Relaxed structures from a DFT study of Be on In's site at the In core of the 30° Shockley partial in InP (F-43m)

They can include metastable forms and reference structures, such as a clean host or a free molecule. Learned potentials proposed many of the starting structures, and made any amorphous part.

The defect in the dipole's cell (BeIn287P288, charge +2, net moment 1 μB), relaxed in r2SCAN:
576
Lattice="22.3452 -20.4671 0.9988 21.172 20.4671 -0.9253 0 0 16.707" pbc="T T T"
P 13.005 9.79 -0.402
P 27.514 9.783 -0.253
In 15.429 10.646 -0.286
In 29.914 10.635 -0.347
P 15.453 13.217 -0.279
P 17.895 6.393 -0.224
P 25.144 6.377 -0.185
In 20.313 7.232 -0.186
In 27.544 7.233 -0.242
P 20.283 9.788 -0.209
In 22.696 10.633 -0.202
P 22.697 13.189 -0.17
In 25.103 14.038 -0.202
In 17.883 14.051 -0.19
P 22.813 2.97 -0.095
In 17.97 3.841 -0.148
In 25.212 3.825 -0.116
P 17.948 16.614 -0.112
P 25.125 16.593 -0.123
In 20.377 17.477 -0.078
In 15.864 0.445 0.04
In 22.961 0.418 0.039
P 13.525 -0.478 0.142
In 20.71 -2.979 0.176
In 13.551 -3.032 0.293
In 28.006 -2.987 0.254
P 30.528 -7.23 0.401
P 32.972 -3.745 0.389
In 11.178 -6.564 0.48
In 32.943 -6.336 0.492
P 11.228 -4.05 0.492
P 8.741 -7.291 0.616
In 6.345 -3.009 0.733
In 35.41 -2.958 0.825
P 6.384 -0.445 0.866
In 4.05 0.469 0.98
P 42.898 -0.427 1.064
In 40.495 0.435 1.1
P 35.633 -0.405 1.209
P 4.404 3.002 1.237
In 6.858 3.83 1.302
P 6.919 6.388 1.42
In 35.951 3.92 1.491
P 35.976 6.458 1.547
P 9.971 -0.636 1.63
In 9.358 7.2 1.619
P 11.893 2.922 1.719
P 33.538 3.155 1.714
In 31.151 7.275 1.693
P 31.139 9.819 1.724
In 11.792 10.662 1.668
In 14.304 3.826 1.848
P 14.244 6.384 1.767
P 28.764 6.396 1.839
P 16.649 9.797 1.814
In 26.31 10.633 1.843
In 28.81 3.845 1.909
P 21.526 6.382 1.911
In 16.667 7.236 1.851
In 23.935 7.229 1.904
P 23.903 9.784 1.885
In 19.071 10.638 1.876
P 19.085 13.199 1.902
P 26.304 13.187 1.873
In 21.503 14.049 1.925
P 19.188 2.981 1.963
P 26.428 2.971 1.977
In 21.598 3.827 1.983
P 21.556 16.609 2.007
In 23.971 17.471 1.989
P 31.302 -0.452 2.103
P 24.199 -0.438 2.129
In 12.243 0.41 2.144
In 19.361 0.432 2.144
In 26.595 0.422 2.102
In 33.538 0.675 2.135
In 21.931 -16.615 2.23
P 16.959 -0.422 2.19
P 19.516 -17.479 2.267
P 22.002 -14.059 2.324
In 24.421 -13.209 2.336
In 22.001 -6.386 2.342
P 21.937 -3.831 2.269
In 17.108 -2.975 2.301
In 24.349 -2.99 2.282
In 17.211 -13.174 2.386
P 17.206 -10.626 2.42
P 24.444 -10.649 2.37
In 19.617 -9.782 2.371
In 26.866 -9.809 2.419
P 19.589 -7.229 2.357
P 26.858 -7.247 2.392
In 14.756 -6.397 2.444
P 14.713 -3.842 2.407
P 29.241 -3.839 2.376
In 31.663 -2.985 2.429
In 29.279 -6.404 2.47
In 9.961 -3.101 2.474
P 31.725 -10.689 2.565
In 12.376 -9.81 2.56
P 12.36 -7.264 2.605
P 34.16 -7.225 2.605
In 7.535 -6.439 2.713
In 36.595 -6.412 2.812
P 7.558 -3.888 2.772
In 7.813 0.427 2.8
P 36.657 -3.844 2.891
In 39.104 -3.012 2.991
P 2.948 -0.435 3.083
In 0.557 0.439 3.125
P 39.353 -0.458 3.203
In 36.996 0.425 3.259
P 8.131 2.926 3.375
P 37.111 2.986 3.542
In 10.591 3.721 3.746
P 10.582 6.306 3.73
In 34.781 7.29 3.651
In 32.344 4.01 3.809
P 32.353 6.525 3.798
In 12.999 7.208 3.837
P 13.004 9.784 3.775
In 29.93 10.653 3.827
In 27.554 7.246 3.93
P 27.527 9.797 3.922
In 15.429 10.631 3.898
P 15.455 13.198 3.913
P 15.53 2.974 3.975
P 30.021 2.988 3.995
In 17.955 3.825 4.034
P 17.886 6.384 3.955
P 25.155 6.382 3.991
In 20.306 7.229 3.993
P 20.283 9.789 3.968
In 22.697 10.639 3.976
P 22.709 13.2 4.006
In 17.881 14.038 3.996
In 25.12 14.056 3.975
P 22.822 2.973 4.08
In 25.218 3.829 4.059
P 17.942 16.599 4.085
P 25.181 16.618 4.053
In 20.365 17.463 4.109
P 27.745 -0.456 4.238
P 20.602 -0.43 4.221
In 15.67 0.429 4.241
In 22.997 0.424 4.213
In 30.104 0.43 4.191
P 23.121 -17.473 4.316
In 25.547 -16.614 4.33
In 18.34 -16.606 4.37
P 25.624 -14.057 4.428
In 20.807 -13.197 4.42
P 23.211 -7.238 4.438
In 18.384 -6.385 4.448
P 18.326 -3.832 4.383
P 25.569 -3.845 4.391
In 20.728 -2.982 4.353
In 27.985 -3.005 4.437
P 13.228 -0.432 4.369
P 18.395 -14.05 4.46
In 28.051 -13.215 4.5
P 28.087 -10.651 4.519
P 20.816 -10.64 4.458
In 16.008 -9.785 4.519
In 23.232 -9.796 4.456
P 15.98 -7.237 4.516
In 25.629 -6.404 4.469
In 13.479 -2.982 4.474
P 13.606 -10.642 4.615
In 30.515 -9.811 4.634
P 30.528 -7.234 4.576
P 32.982 -3.756 4.566
In 11.116 -6.353 4.666
In 32.948 -6.35 4.67
P 11.06 -3.764 4.685
P 8.738 -7.262 4.792
In 6.429 -3.002 4.903
In 35.441 -3.005 4.98
P 6.716 -0.44 4.993
In 4.267 0.426 5.128
P 42.877 -0.444 5.269
In 40.503 0.441 5.327
In 33.553 0.676 5.31
P 35.791 -0.462 5.353
P 4.435 2.98 5.404
In 6.878 3.812 5.46
In 35.975 3.93 5.641
P 6.928 6.375 5.584
P 35.984 6.465 5.726
In 9.361 7.197 5.788
In 11.792 10.659 5.845
P 11.841 2.887 5.926
P 33.572 3.138 5.857
P 14.23 6.361 5.949
In 31.139 7.307 5.906
P 31.135 9.843 5.915
In 14.274 3.796 6.037
P 28.76 6.402 6.019
In 16.655 7.222 6.031
P 16.644 9.786 5.999
In 26.31 10.627 6.018
P 19.195 2.981 6.136
In 28.802 3.852 6.066
P 21.529 6.381 6.086
In 23.938 7.227 6.077
P 23.903 9.781 6.06
In 19.067 10.631 6.055
P 19.087 13.193 6.085
P 26.298 13.179 6.055
In 21.504 14.047 6.101
P 26.423 2.972 6.159
In 21.604 3.827 6.158
P 21.562 16.608 6.185
In 23.976 17.479 6.152
P 16.982 -0.429 6.289
P 24.177 -0.441 6.333
P 31.453 -0.397 6.266
In 19.378 0.431 6.283
In 26.564 0.422 6.321
In 21.931 -16.609 6.414
P 19.516 -17.473 6.45
P 22.002 -14.053 6.504
In 24.418 -13.197 6.515
P 24.446 -10.64 6.547
P 19.587 -7.228 6.542
In 21.999 -6.388 6.524
P 14.715 -3.849 6.534
P 21.934 -3.832 6.457
P 29.257 -3.826 6.547
In 17.108 -2.981 6.458
In 24.345 -2.993 6.466
In 17.221 -13.17 6.561
P 17.208 -10.622 6.605
In 19.619 -9.781 6.553
In 26.869 -9.802 6.599
P 26.865 -7.239 6.568
In 14.763 -6.401 6.602
In 29.287 -6.396 6.645
In 31.675 -2.95 6.591
In 12.106 0.403 6.564
P 31.725 -10.692 6.74
In 12.379 -9.81 6.696
P 12.364 -7.267 6.694
P 34.16 -7.229 6.785
In 7.531 -6.458 6.904
In 9.927 -3.101 6.914
In 36.594 -6.417 6.998
P 7.528 -3.91 6.993
P 36.649 -3.848 7.083
In 39.092 -3.006 7.18
P 2.977 -0.425 7.187
In 7.673 0.443 7.225
In 0.58 0.439 7.274
P 39.303 -0.446 7.406
In 36.946 0.482 7.469
P 8.087 2.963 7.577
P 9.929 -0.628 7.738
P 37.108 3.02 7.719
In 34.776 7.309 7.826
In 10.559 3.741 7.942
P 10.573 6.321 7.91
In 32.35 3.937 7.962
P 32.369 6.471 7.97
In 12.995 7.213 8.015
P 13.004 9.788 7.953
In 29.916 10.633 8.024
P 15.558 2.978 8.148
P 17.895 6.394 8.131
In 27.545 7.234 8.114
P 20.283 9.788 8.146
P 27.515 9.783 8.103
In 15.428 10.641 8.079
P 15.452 13.211 8.104
P 30.008 3.008 8.166
In 17.97 3.841 8.206
In 25.214 3.825 8.242
P 25.146 6.377 8.171
In 20.313 7.232 8.168
In 22.696 10.632 8.152
P 22.697 13.188 8.185
In 17.882 14.048 8.175
In 25.104 14.038 8.152
P 25.126 16.592 8.232
In 30.184 0.471 8.329
P 22.816 2.97 8.261
P 17.945 16.612 8.268
In 20.375 17.474 8.288
P 20.56 -0.424 8.41
P 27.82 -0.444 8.405
In 15.864 0.445 8.394
In 22.967 0.419 8.411
P 23.13 -17.474 8.491
In 25.558 -16.616 8.493
In 20.712 -2.977 8.533
P 13.525 -0.477 8.495
In 18.35 -16.601 8.556
P 25.628 -14.058 8.597
P 18.398 -14.047 8.639
In 20.81 -13.195 8.601
P 20.822 -10.639 8.636
In 23.236 -9.793 8.636
P 23.219 -7.235 8.616
In 18.371 -6.379 8.628
In 25.636 -6.396 8.646
P 18.304 -3.823 8.563
P 25.583 -3.837 8.567
In 13.552 -3.032 8.647
In 28.001 -2.999 8.611
In 28.058 -13.227 8.668
P 28.088 -10.66 8.694
In 15.994 -9.778 8.698
P 15.961 -7.226 8.697
P 32.964 -3.759 8.738
P 13.58 -10.612 8.793
In 30.514 -9.816 8.811
P 30.523 -7.237 8.753
In 11.179 -6.564 8.836
In 32.941 -6.353 8.847
P 11.228 -4.049 8.846
P 8.743 -7.293 8.976
In 6.346 -3.01 9.087
In 35.413 -3.011 9.166
P 6.384 -0.446 9.223
In 4.05 0.468 9.341
P 42.897 -0.43 9.447
P 35.711 -0.449 9.524
In 40.496 0.435 9.519
P 4.403 3.002 9.593
In 6.858 3.831 9.656
In 35.984 3.932 9.834
P 6.919 6.388 9.775
P 35.98 6.465 9.896
P 9.972 -0.636 9.982
In 33.551 0.668 9.996
In 9.358 7.2 9.974
In 11.792 10.663 10.023
P 11.892 2.922 10.072
P 33.566 3.153 10.063
P 14.244 6.385 10.121
In 31.161 7.26 10.09
P 31.143 9.807 10.096
In 14.303 3.827 10.202
P 28.766 6.399 10.198
In 16.667 7.234 10.208
P 16.65 9.796 10.176
P 23.904 9.784 10.239
In 19.071 10.637 10.232
In 26.309 10.633 10.198
P 26.305 13.186 10.227
P 19.187 2.98 10.316
P 26.431 2.968 10.335
In 21.598 3.827 10.338
In 28.807 3.852 10.263
P 21.525 6.381 10.265
In 23.934 7.229 10.258
P 19.087 13.198 10.263
In 21.504 14.048 10.281
In 23.972 17.471 10.345
P 21.558 16.607 10.368
P 16.957 -0.422 10.544
P 24.223 -0.433 10.499
P 31.382 -0.431 10.48
In 12.243 0.411 10.497
In 19.359 0.431 10.501
In 26.627 0.421 10.499
P 19.517 -17.477 10.636
In 21.935 -16.614 10.592
P 21.943 -3.828 10.626
In 24.355 -2.987 10.642
P 22.002 -14.057 10.683
In 17.219 -13.171 10.738
In 24.422 -13.207 10.691
P 24.446 -10.647 10.726
In 19.619 -9.78 10.726
P 19.591 -7.227 10.712
P 26.862 -7.242 10.746
In 22.004 -6.383 10.698
P 29.248 -3.83 10.729
In 17.107 -2.975 10.656
P 17.208 -10.624 10.773
In 26.867 -9.805 10.774
In 14.756 -6.399 10.8
In 29.283 -6.399 10.823
P 14.713 -3.844 10.762
In 9.962 -3.101 10.828
In 31.675 -2.991 10.788
P 31.724 -10.689 10.921
In 12.378 -9.814 10.918
P 12.36 -7.267 10.96
P 34.156 -7.223 10.964
In 7.535 -6.438 11.069
P 7.559 -3.887 11.127
In 36.582 -6.386 11.185
In 7.818 0.429 11.153
P 36.618 -3.81 11.285
In 39.071 -2.999 11.355
P 2.948 -0.436 11.445
In 0.558 0.439 11.498
P 39.233 -0.435 11.585
In 36.859 0.477 11.714
P 8.133 2.928 11.729
P 37.097 3.021 11.914
In 34.779 7.271 12.013
In 10.592 3.723 12.1
P 10.584 6.308 12.084
P 13.004 9.788 12.131
In 32.369 3.887 12.235
P 32.378 6.425 12.166
In 13 7.211 12.192
In 29.93 10.652 12.188
P 15.528 2.973 12.328
P 17.887 6.381 12.308
P 25.153 6.383 12.345
In 20.305 7.228 12.346
In 27.551 7.247 12.289
P 20.284 9.787 12.322
P 27.526 9.798 12.277
In 15.426 10.643 12.254
In 22.698 10.638 12.329
P 15.45 13.213 12.272
In 17.877 14.049 12.35
In 25.122 14.055 12.328
P 22.822 2.973 12.433
P 30.008 2.995 12.352
In 17.954 3.823 12.388
In 25.218 3.83 12.415
P 22.712 13.198 12.36
P 17.93 16.612 12.439
P 25.186 16.616 12.406
In 20.357 17.466 12.462
P 20.603 -0.431 12.575
P 27.861 -0.433 12.608
In 15.666 0.428 12.594
In 22.998 0.423 12.57
In 30.25 0.467 12.625
P 23.123 -17.473 12.678
In 18.338 -16.6 12.737
In 25.548 -16.612 12.687
P 18.326 -3.835 12.737
P 25.59 -3.831 12.746
In 20.728 -2.984 12.708
P 13.225 -0.433 12.723
P 25.625 -14.055 12.784
P 18.391 -14.047 12.818
In 20.804 -13.193 12.777
P 20.817 -10.636 12.813
In 23.234 -9.79 12.811
P 23.219 -7.231 12.793
In 18.382 -6.389 12.803
In 25.639 -6.392 12.825
In 13.478 -2.983 12.828
In 28.009 -2.987 12.802
In 28.051 -13.212 12.855
P 28.087 -10.648 12.874
In 16.004 -9.795 12.875
P 15.978 -7.245 12.87
P 30.524 -7.23 12.931
P 32.961 -3.758 12.925
P 13.603 -10.659 12.97
In 30.513 -9.807 12.989
In 11.116 -6.356 13.021
In 32.94 -6.343 13.028
P 11.059 -3.766 13.039
P 8.737 -7.264 13.148
In 6.432 -3 13.256
In 35.369 -2.872 13.349
P 6.724 -0.439 13.346
In 4.277 0.428 13.48
P 42.836 -0.438 13.623
P 35.377 -0.293 13.691
In 40.449 0.438 13.686
P 4.44 2.982 13.757
In 6.882 3.815 13.813
P 6.931 6.378 13.937
In 35.894 3.879 14.023
P 35.958 6.423 14.088
In 9.363 7.202 14.142
Be 33.539 0.716 14.189
P 33.568 2.853 14.23
In 11.794 10.668 14.199
P 11.842 2.888 14.28
P 14.23 6.362 14.302
In 31.156 7.274 14.254
P 16.646 9.786 14.347
P 31.139 9.817 14.262
In 14.275 3.796 14.391
In 28.797 3.856 14.435
P 21.527 6.381 14.439
P 28.762 6.403 14.371
In 16.656 7.222 14.383
In 23.935 7.227 14.431
P 23.902 9.781 14.414
In 19.069 10.632 14.406
In 26.307 10.627 14.372
P 19.089 13.194 14.432
P 26.298 13.179 14.408
P 19.193 2.98 14.489
P 26.421 2.968 14.509
In 21.602 3.827 14.51
In 21.506 14.048 14.452
P 21.565 16.608 14.53
In 23.978 17.48 14.502
P 16.977 -0.432 14.641
In 19.372 0.43 14.633
P 24.196 -0.439 14.677
P 31.69 -0.287 14.651
In 26.592 0.417 14.66
P 19.509 -17.476 14.812
In 21.925 -16.607 14.77
P 21.937 -3.833 14.81
In 17.106 -2.983 14.811
In 24.349 -2.992 14.818
P 22 -14.05 14.858
In 17.196 -13.195 14.921
In 24.418 -13.192 14.869
P 24.451 -10.633 14.901
In 19.609 -9.79 14.907
P 19.585 -7.234 14.896
P 26.881 -7.221 14.923
In 21.998 -6.39 14.878
P 14.714 -3.853 14.887
P 29.297 -3.786 14.908
In 12.106 0.404 14.918
P 17.198 -10.641 14.959
In 12.377 -9.819 15.05
In 26.874 -9.788 14.953
P 12.362 -7.274 15.047
In 14.761 -6.406 14.956
In 29.305 -6.363 15.001
In 31.713 -2.861 14.953
P 31.728 -10.687 15.093
P 34.158 -7.219 15.139
In 7.529 -6.453 15.256
In 36.58 -6.366 15.34
P 7.528 -3.906 15.346
In 9.927 -3.1 15.268
P 36.615 -3.789 15.417
In 39.067 -2.982 15.525
P 2.979 -0.424 15.531
In 0.582 0.439 15.608
In 7.677 0.445 15.579
P 39.183 -0.418 15.741
In 36.776 0.481 15.777
P 8.089 2.964 15.93
P 9.93 -0.627 16.093
P 37.083 3.011 16.085
In 34.764 7.297 16.184
In 10.56 3.743 16.296
In 32.377 3.863 16.269
P 10.575 6.322 16.262
P 32.374 6.416 16.311
In 12.997 7.214 16.368
P 15.558 2.978 16.501
P 30.007 3.006 16.519
In 30.229 0.469 16.627
P 27.844 -0.435 16.743
P 23.133 -17.474 16.84
In 25.559 -16.613 16.844
P 20.555 -0.426 16.756
In 18.322 -16.607 16.908
P 25.629 -14.056 16.948
P 18.302 -3.826 16.915
P 25.589 -3.834 16.919
P 18.389 -14.053 16.995
In 20.801 -13.197 16.954
In 28.059 -13.224 17.02
P 28.09 -10.656 17.047
P 20.819 -10.641 16.989
In 23.234 -9.793 16.988
P 15.959 -7.232 17.05
P 23.221 -7.235 16.968
In 18.368 -6.382 16.98
In 25.639 -6.393 16.998
P 13.577 -10.622 17.147
In 15.989 -9.785 17.051
In 30.516 -9.809 17.162
